Relaxed structures: amorphous Hf67Ta25Al8 oxide

A learned potential made each cell by melting and quenching, and DFT then relaxed it at 0 K.

A cell of the glass, with its volume free (Al2Hf22O67Ta8), relaxed in r2SCAN+rVV10:
99
Lattice="10.7798 0 0 0 10.7798 0 0 0 10.7798" pbc="T T T"
O 6.22 3.13 0.125
O 7.767 7.785 0.131
Hf 1.521 4.862 0.303
O 3.366 6.126 0.333
Ta 5.816 8.211 0.323
Ta 2.332 0.317 0.391
O 10.275 8.258 0.403
Hf 5.882 0.899 0.461
Hf 8.735 9.75 0.761
O 10.447 0.039 0.907
O 7.909 0.79 1.107
Hf 9.762 1.932 1.169
O 0.365 3.488 1.328
Hf 9.166 6.624 1.396
Hf 1.273 8.16 1.441
O 0.517 6.251 1.483
O 2.44 1.72 1.608
O 5.356 9.933 1.784
O 5.302 7.324 1.883
O 2.275 9.893 1.99
Hf 6.619 3.438 2.104
O 2.534 4.602 2.17
O 7.871 5.183 2.163
Ta 3.902 5.991 2.157
O 5.472 1.684 2.353
O 8.49 8.499 2.363
O 8.55 2.788 2.544
O 5.175 4.704 2.54
O 0.236 1.414 3.024
Hf 1.543 2.974 2.97
O 0.276 8.797 3.021
O 2.867 7.326 3.071
Ta 5.112 10.754 3.489
O 9.685 6.389 3.575
Hf 1.176 10.561 3.692
Hf 8.919 4.388 3.773
O 6.915 0.174 4.037
O 3.231 0.476 4.011
O 0.131 4.09 4.084
Hf 9.282 8.379 4.221
O 6.926 3.285 4.349
O 2.891 3.269 4.56
O 4.953 9.085 4.596
Hf 3.387 7.887 5.099
O 10.303 10.078 5.107
Hf 0.402 5.798 5.185
O 7.607 8.201 5.176
O 2.004 9.203 5.21
O 5.059 1.356 5.342
Ta 7.065 1.646 5.337
O 8.992 1.672 5.334
O 1.274 1.089 5.421
O 2.422 6.019 5.356
O 8.503 5.064 5.539
O 5.024 5.191 5.52
Al 3.425 4.576 5.721
O 10.549 7.609 5.692
Ta 3.154 1.636 5.79
Al 0.616 9.022 6.313
Hf 6.745 4.745 6.437
Hf 6.235 8.483 6.5
Ta 10.291 1.001 6.579
O 6.86 10.533 6.744
O 7.048 2.694 6.92
O 0.363 5.043 6.909
O 4.185 8.04 6.946
O 3.139 3.353 6.971
O 6.704 6.593 7.223
O 0.368 2.366 7.422
O 2.972 0.983 7.505
O 10.76 10.151 7.562
O 1.487 8.254 7.692
O 8.794 1.133 7.953
O 8.407 4.776 8.217
O 5.972 4.215 8.411
O 3.655 5.775 8.393
O 9.596 7.345 8.425
O 7.052 8.642 8.375
Hf 2.017 2.583 8.62
Ta 7.54 10.544 8.569
Hf 10.383 5.386 8.662
Hf 2.992 7.548 8.798
Hf 7.598 2.969 8.997
Hf 7.714 6.682 9.037
O 6.484 1.22 9.227
Hf 0.051 8.741 9.201
O 0.688 3.941 9.484
O 9.111 9.859 9.498
O 1.18 6.543 9.623
Hf 4.686 4.798 9.724
O 1.337 1.143 9.821
O 4.397 8.458 9.953
O 3.099 3.601 10.11
O 5.958 6.379 10.171
O 9.016 2.716 10.291
O 9.141 5.707 10.407
O 1.811 9.096 10.354
O 4.042 0.502 10.514
O 6.708 9.924 10.484

A cell of the glass, with its volume free (Al3Hf21O69Ta9), relaxed in r2SCAN+rVV10:
102
Lattice="10.7525 0 0 0 10.7525 0 0 0 10.7525" pbc="T T T"
O 4.579 5.744 0.041
O 1.421 9.343 0.002
O 4.262 0.79 0.111
Ta 0.714 2.324 0.073
O 5.055 3.142 0.097
O 8.071 2.164 0.153
O 2.36 3.41 0.267
O 7.093 6.619 0.293
O 4.085 8.745 0.323
Hf 6.34 8.827 0.315
Hf 6.173 1.472 0.634
Hf 0.577 5.792 0.626
O 2.302 6.831 0.866
O 10.154 7.408 0.932
O 0.047 3.816 1.271
O 10.371 1.393 1.386
Hf 3.954 4.346 1.425
O 8.241 4.689 1.619
O 6.396 10.537 1.722
Ta 8.734 2.953 1.78
O 10.14 9.524 1.968
Hf 2.866 8.431 2.148
O 6.347 8.11 2.309
O 5.602 4.741 2.413
Hf 7.05 6.146 2.436
O 7.073 2.313 2.503
O 1.823 10.5 2.566
Al 0.153 0.254 2.67
O 4.241 2.56 2.739
O 2.384 4.753 2.689
O 10.727 5.79 2.659
O 3.928 7.028 2.988
Ta 10.249 7.743 3.053
O 4.034 9.811 3.127
Ta 0.656 3.909 3.303
O 1.513 2.208 3.379
O 1.44 7.675 3.42
Hf 6.002 9.821 3.493
Hf 3.171 0.926 3.618
O 9.624 3.157 3.551
O 8.535 7.009 3.601
Hf 5.867 3.287 3.925
O 9.899 0.641 4.01
O 7.078 5.009 4.285
Hf 2.807 6.122 4.382
O 5.143 0.883 4.499
O 10.16 8.835 4.543
O 7.518 9.979 4.69
O 0.974 4.807 4.895
O 4.34 4.893 4.873
O 7.625 2.378 5.302
Ta 9.326 1.561 5.472
O 3.463 7.8 5.469
O 2.837 0.069 5.555
O 5.434 3.018 5.887
Hf 7.73 5.992 5.911
Hf 8.669 9.024 5.925
O 0.06 2.444 6.098
O 3.07 2.765 6.092
O 6.776 7.745 6.129
O 9.415 7.111 6.418
Hf 4.551 1.163 6.543
O 2.527 5.547 6.493
Ta 2.956 9.15 6.539
O 9.307 0.083 6.688
O 8.439 4.325 6.742
Hf 1.33 3.803 6.758
Ta 4.151 4.473 6.826
O 1.178 8.516 6.819
O 4.894 9.721 6.825
O 6.117 5.096 7.023
Ta 6.908 3.071 7.241
O 6.446 1.15 7.462
Al 6.122 8.644 7.534
O 10.717 5.032 7.591
Hf 0.276 7.022 7.758
O 7.701 9.366 7.809
O 8.623 2.251 7.926
O 4.948 3.047 8.113
O 3.556 0.722 8.294
O 2.564 3.712 8.345
O 4.259 5.858 8.33
O 3.135 8.711 8.514
Hf 8.111 0.384 8.62
O 7.988 6.295 8.596
Hf 9.161 4.259 8.677
O 7.129 3.919 9.077
O 5.746 7.908 9.139
O 10.083 8.036 9.198
Hf 6.122 5.718 9.271
O 1.47 6.394 9.342
O 10.634 3.011 9.387
Hf 3.606 2.448 9.538
O 9.816 0.086 9.749
Hf 3.317 7.022 9.788
Hf 3.101 10.226 9.911
O 1.836 1.089 10.018
O 6.637 10.741 9.994
Al 8.694 7.01 10.117
O 9.716 5.489 10.186
O 8.292 8.762 10.688
Ta 10.27 9.307 10.705

A cell of the glass, with its volume free (Al3Hf22O66Ta7), relaxed in r2SCAN+rVV10:
98
Lattice="10.5425 0 0 0 10.5425 0 0 0 10.5425" pbc="T T T"
Hf 9.753 2.073 0.116
O 3.91 4.379 0.06
O 9.701 10.465 0.088
Hf 7.402 7.038 0.328
O 6.019 2.739 0.447
O 8.544 3.595 0.529
O 3.175 6.901 0.733
O 0.489 8.105 0.71
O 7.563 0.517 0.767
O 3.991 1.509 1.019
O 6.433 5.227 0.994
Ta 2.875 3.023 1.078
O 0.883 3.087 1.125
O 2.93 9.38 1.088
O 5.608 7.813 1.167
O 5.309 10.15 1.579
Ta 6.087 1.392 1.665
Hf 4.656 5.935 1.742
O 8.743 6.224 1.718
O 8.117 8.56 1.815
Al 8.936 10.252 1.817
Ta 1.937 7.797 1.916
O 9.716 1.406 2.082
Hf 8.014 4.462 2.367
O 3.424 4.429 2.479
Hf 3.47 0.14 2.656
O 2.338 1.909 2.74
Al 0.626 2.542 2.905
O 7.254 2.502 2.852
Hf 6.342 8.834 2.894
O 0.673 6.745 3.017
O 10.059 9.544 3.106
O 7.58 0.061 3.248
O 4.948 1.619 3.297
O 3.313 6.943 3.324
O 5.792 6.872 3.334
Hf 9.401 7.599 3.27
O 9.633 3.544 3.396
O 2.063 9.11 3.396
O 6.477 4.592 3.807
O 4.768 9.541 3.852
Hf 8.804 1.536 4.039
O 0.411 1.374 4.237
O 8.673 5.789 4.236
O 1.48 3.738 4.277
Hf 2.897 5.277 4.453
Al 6.895 6.219 4.54
Hf 5.798 2.819 4.624
O 7.513 8.095 4.571
O 2.805 0.222 4.748
Hf 0.704 9.991 4.907
O 4.027 3.803 5.115
Hf 10.3 4.709 5.107
Hf 3.578 8.561 5.067
O 9.967 8.34 5.337
Hf 2.616 2.105 5.366
O 7.53 2.258 5.494
O 9.255 0.329 5.67
O 1.386 5.82 5.697
O 4.708 1.535 5.877
O 3.816 6.697 5.963
O 9.997 3.093 6.128
O 1.904 8.663 6.147
O 6.458 5.824 6.205
Hf 8.375 9.09 6.271
O 1.299 0.833 6.587
O 5.011 9.02 6.557
O 9.59 5.729 6.774
Hf 8.833 1.911 7.199
O 7.246 0.236 7.338
O 2.798 2.692 7.31
Hf 1.997 6.959 7.358
O 7.465 7.669 7.423
Hf 5.192 0.579 7.544
Ta 7.955 5.694 7.501
Hf 5.281 7.208 7.504
O 7.855 3.751 7.646
O 9.399 9.764 8.035
O 2.767 5.224 8.076
Ta 1.833 1.176 8.363
O 3.503 0.209 8.506
O 5.343 2.45 8.469
O 5.479 4.962 8.498
O 0.462 7.364 8.52
O 3.513 7.838 8.514
Ta 3.862 3.857 8.677
O 0.047 1.987 8.77
O 8.133 1.832 9.208
O 1.271 10.079 9.23
O 7.978 5.648 9.404
O 5.816 7.403 9.425
O 5.796 10.012 9.382
Hf 7.783 10.288 9.367
Ta 10.454 8.832 9.544
Hf 6.945 3.706 9.567
O 2.536 2.576 9.705
O 8.499 8.371 9.847
Hf 4.392 8.75 10.184

A cell of the glass, with its volume free (Al2Hf22O67Ta8), relaxed in r2SCAN+rVV10:
99
Lattice="10.6999 0 0 0 10.6999 0 0 0 10.6999" pbc="T T T"
O 10.464 3.842 0.111
O 2.61 3.91 0.132
O 0.731 6.441 0.051
O 7.694 6.791 0.082
O 7.948 9.992 0.228
O 4.658 5.756 0.394
O 3.044 0.828 0.512
O 5.474 8.304 0.747
Hf 9.872 10.208 0.721
O 7.307 2.378 0.848
O 4.744 3.025 1.075
Al 6.478 9.74 1.199
O 2.705 7.007 1.336
O 9.689 7.761 1.255
O 0.942 9.374 1.299
Ta 2.748 2.46 1.37
O 8.745 4.978 1.402
Hf 9.15 2.962 1.527
Ta 0.858 7.563 1.803
O 1 1.86 1.889
Ta 4.591 7.039 1.906
Hf 8.159 6.734 2.234
O 9.349 0.543 2.418
Hf 6.016 2.331 2.444
O 6.225 6.22 2.491
O 7.387 8.728 2.516
O 6.223 0.25 2.607
O 0.352 5.851 2.813
O 3.912 1.495 2.958
O 2.636 3.889 3.001
O 4.149 8.672 3.113
O 7.769 2.936 3.243
O 10.19 3.339 3.374
Hf 0.286 1.302 3.698
O 4.214 6.185 3.749
O 1.475 8.005 3.653
O 9.671 8.86 3.787
Hf 8.076 10.111 3.857
O 5.251 3.568 3.972
Ta 1.077 4.591 4.001
O 8.019 5.594 4.011
Hf 4.593 10.484 4.083
O 1.304 10.468 4.378
Hf 6.028 5.677 4.643
O 1.556 2.537 4.673
Ta 3.543 2.762 4.662
Hf 3.166 7.578 4.746
O 9.298 0.883 4.822
Hf 8.737 3.87 4.835
O 6.364 10.552 5.032
Ta 0.323 8.985 5.127
O 1.834 5.882 5.193
O 3.986 1.139 5.467
O 6.577 7.395 5.536
O 10.566 4.453 5.558
O 4.254 9.12 5.699
O 10.166 7.265 5.806
O 8.256 9.347 6.015
O 3.325 3.921 6.061
O 7.879 2.61 6.162
O 1.835 8.311 6.197
O 5.801 4.641 6.42
O 8.274 5.217 6.506
O 4.027 6.724 6.523
Hf 8.368 7.215 6.735
Hf 6.214 9.357 6.747
O 10.601 10.012 6.739
Hf 8.79 0.795 6.774
Al 4.194 5.051 7.041
Hf 0.537 5.966 7.026
O 10.623 1.662 7.325
Hf 3.275 8.279 7.706
Hf 7.318 3.851 7.796
O 7.231 0.098 7.93
O 6.941 7.862 8.105
O 0.542 4.337 8.231
O 4.832 9.595 8.2
Ta 0.744 0.164 8.332
O 9.678 6.719 8.306
O 1.839 6.82 8.31
O 8.632 2.119 8.452
O 3.564 4.817 8.64
O 2.403 9.989 8.58
O 3.912 2.106 8.919
O 6.1 5.164 8.964
O 6.301 2.631 9.089
Ta 10.347 2.945 9.108
O 8.734 4.389 9.131
O 3.985 7.435 9.39
O 10.258 9.993 9.412
Hf 4.027 0.336 9.549
O 1.068 1.644 9.484
Hf 6.026 7.011 9.705
Hf 7.467 1.094 9.867
Hf 4.757 3.701 9.855
Hf 2.624 5.967 10.068
Hf 9.509 5.85 10.261
O 5.708 0.213 10.633
O 9.462 1.464 10.693

A cell of the glass, with its volume free (Al3Hf21O69Ta9), relaxed in r2SCAN+rVV10:
102
Lattice="10.7791 0 0 0 10.7791 0 0 0 10.7791" pbc="T T T"
O 9.765 0.235 0.228
Hf 3.168 8.033 0.173
O 4.11 9.899 0.322
Hf 1.666 3.721 0.487
Ta 10.318 6.875 0.526
O 1.543 0.001 0.72
O 8.486 2.576 0.69
O 1.113 8.054 0.652
O 3.69 2.937 0.809
O 5.52 5.185 0.823
O 6.48 0.842 1.188
O 9.048 4.982 1.168
O 0.708 5.466 1.223
O 0.164 2.67 1.511
O 2.966 6.417 1.609
O 4.916 8.032 1.667
Hf 0.086 0.733 1.89
Hf 5.456 10.044 1.928
O 9.562 7.667 2.093
O 3.775 0.889 2.221
Hf 4.844 6.174 2.343
Ta 9.406 3.538 2.503
O 2.272 3.784 2.489
O 7.217 9.117 2.512
Al 3.756 2.712 2.614
O 9.493 10.492 3.043
Hf 1.63 5.546 3.126
O 7.781 3.29 3.342
O 4.939 3.903 3.277
Ta 8.723 8.805 3.45
O 1.229 0.26 3.478
O 10.382 4.717 3.639
O 6.641 5.992 3.589
O 10.139 2.058 3.735
O 5.31 10.524 3.896
Al 6.502 4.219 4.004
O 3.531 5.96 4.059
Hf 3.123 0.312 4.27
O 3.389 2.297 4.373
O 3.43 9.038 4.425
O 1.114 7.05 4.513
O 9.128 7.102 4.654
Ta 10.59 0.629 4.984
O 1.715 4.366 4.993
O 7.346 8.617 5.021
O 10.22 9.376 5.088
Ta 7.284 6.61 5.343
Hf 3.756 4.033 5.391
Hf 2.984 7.424 5.428
O 5.852 4.582 5.632
Hf 5.409 9.45 5.572
O 8.798 0.543 5.731
Hf 10.697 4.116 5.741
O 8.334 4.9 5.677
O 5.347 7.316 5.658
O 1.509 0.221 5.857
Ta 10.584 7.702 5.914
O 3.985 0.201 6.194
O 10.632 2.17 6.33
O 1.446 8.277 6.718
O 3.273 5.844 6.761
O 0.147 5.859 6.773
O 4.071 2.907 6.934
O 6.366 10.603 6.904
O 6.865 2.363 7.043
O 3.923 8.595 7.031
O 7.07 6.498 7.288
Ta 8.044 0.761 7.441
Hf 7.048 4.324 7.419
O 9.419 7.626 7.501
Hf 2.433 10.035 7.494
O 1.206 3.815 7.612
Hf 5.01 1.348 7.707
Hf 5.023 6.99 7.874
O 9.027 4.479 8.133
O 8.652 9.956 8.249
O 5.271 5.014 8.324
Hf 2.034 5.541 8.342
Al 9.847 6.066 8.291
O 0.688 0.17 8.403
Hf 0.352 2.22 8.517
O 3.548 0.337 8.725
O 9.11 1.829 8.746
O 6.041 8.148 9.039
O 6.777 0.859 9.126
Hf 7.99 8.323 9.161
O 2.162 9.012 9.317
O 0.49 6.296 9.364
O 3.553 6.867 9.36
O 6.994 3.817 9.533
O 4.776 2.18 9.581
O 2.842 4.507 9.797
O 8.8 6.234 9.884
O 1.764 2.06 10.009
O 10.636 3.686 9.97
Hf 4.891 4.086 10.097
Hf 0.483 9.78 10.077
Ta 8.751 4.054 10.215
O 9.807 8.41 10.175
Ta 7.802 0.635 10.667
Hf 3.413 1.014 10.7
O 7.527 9.561 10.708

A cell of the glass, with its volume free (Al2Hf22O67Ta8), relaxed in r2SCAN+rVV10:
99
Lattice="10.8023 0 0 0 10.8023 0 0 0 10.8023" pbc="T T T"
O 7.242 6.294 0.044
O 6.527 9.607 0.21
Hf 8.431 10.195 0.337
Hf 5.854 2.288 0.402
Al 8.874 6.793 0.398
O 1.557 2.93 0.6
Al 9.063 3.869 0.62
Hf 0.419 1.291 0.662
O 4.763 4.109 0.783
Hf 3.586 10.572 0.895
O 7.473 1.136 1.065
O 7.351 3.68 1.252
O 8.67 8.288 1.335
O 4.146 1.728 1.38
O 9.471 5.405 1.425
Hf 6.131 5.486 1.367
O 9.725 2.492 1.493
O 10.255 10.4 1.462
Hf 3.073 3.42 1.648
Hf 2.623 7.032 1.585
O 2.428 9.002 1.629
O 4.627 6.75 1.843
O 0.627 7.329 2.341
O 1.652 0.585 2.379
O 1.992 5.104 2.366
Hf 0.669 9.356 2.68
Hf 8.002 2.161 2.879
O 4.18 10.42 2.917
Hf 10.709 5.507 2.989
O 6.974 6.206 3.116
Hf 8.062 8.157 3.26
O 6.042 8.539 3.272
O 6.044 1.367 3.443
O 7.64 10.213 3.428
O 3.072 2.671 3.559
O 9.27 3.909 3.676
O 4.537 4.744 3.678
O 3.034 7.008 3.836
O 9.919 9.115 3.931
O 6.779 3.507 4.001
O 9.299 6.553 3.993
Hf 5.078 6.947 4.038
Ta 2.479 0.768 4.146
Ta 5.66 10.326 4.113
O 9.24 1.351 4.273
O 0.762 4.371 4.53
Hf 2.701 4.982 4.511
O 1.87 9.721 4.461
Hf 4.961 2.809 4.656
Hf 7.868 5.046 4.748
O 4.165 0.823 5.103
O 1.095 1.555 5.074
O 0.798 7.194 5.229
O 4.549 8.683 5.215
Hf 8.832 10.33 5.226
Hf 10.355 2.885 5.272
O 8.077 8.278 5.4
O 6.162 5.992 5.608
O 6.906 0.171 5.705
Hf 2.604 8.098 5.679
O 3.425 3.664 5.884
Ta 9.872 7.424 5.941
O 8.266 3.275 6.092
O 3.207 6.148 6.144
O 9.204 5.546 6.208
O 10.085 9.33 6.61
O 5.648 2.454 6.66
O 9.191 0.777 6.904
Ta 7.459 1.676 7.064
O 10.66 3.435 7.139
Hf 6.013 6.297 7.622
Hf 2.995 4.615 7.674
O 10.264 7.097 7.729
O 2.259 8.28 7.661
O 1.046 0.399 7.894
O 4.057 10.765 7.882
Ta 9.131 4.217 8.014
O 5.999 8.139 8.128
O 7.598 5.359 8.167
O 6.582 0.558 8.318
Ta 4.692 1.759 8.354
O 3.141 2.735 8.448
O 1.381 5.44 8.358
Ta 10.174 10.433 8.351
O 8.204 2.622 8.525
O 4.545 5.385 8.502
Hf 2.394 10.014 8.789
Ta 0.87 7.115 9.107
O 8.596 9.605 9.245
O 0.521 9.129 9.276
Hf 5.706 9.701 9.252
O 5.784 2.949 9.369
O 9.609 4.268 9.823
O 9.97 0.79 9.95
O 4.86 0.778 10.14
O 3.88 9.266 10.114
O 10.283 6.924 10.27
O 2.023 0.294 10.546
O 2.22 6.885 10.484
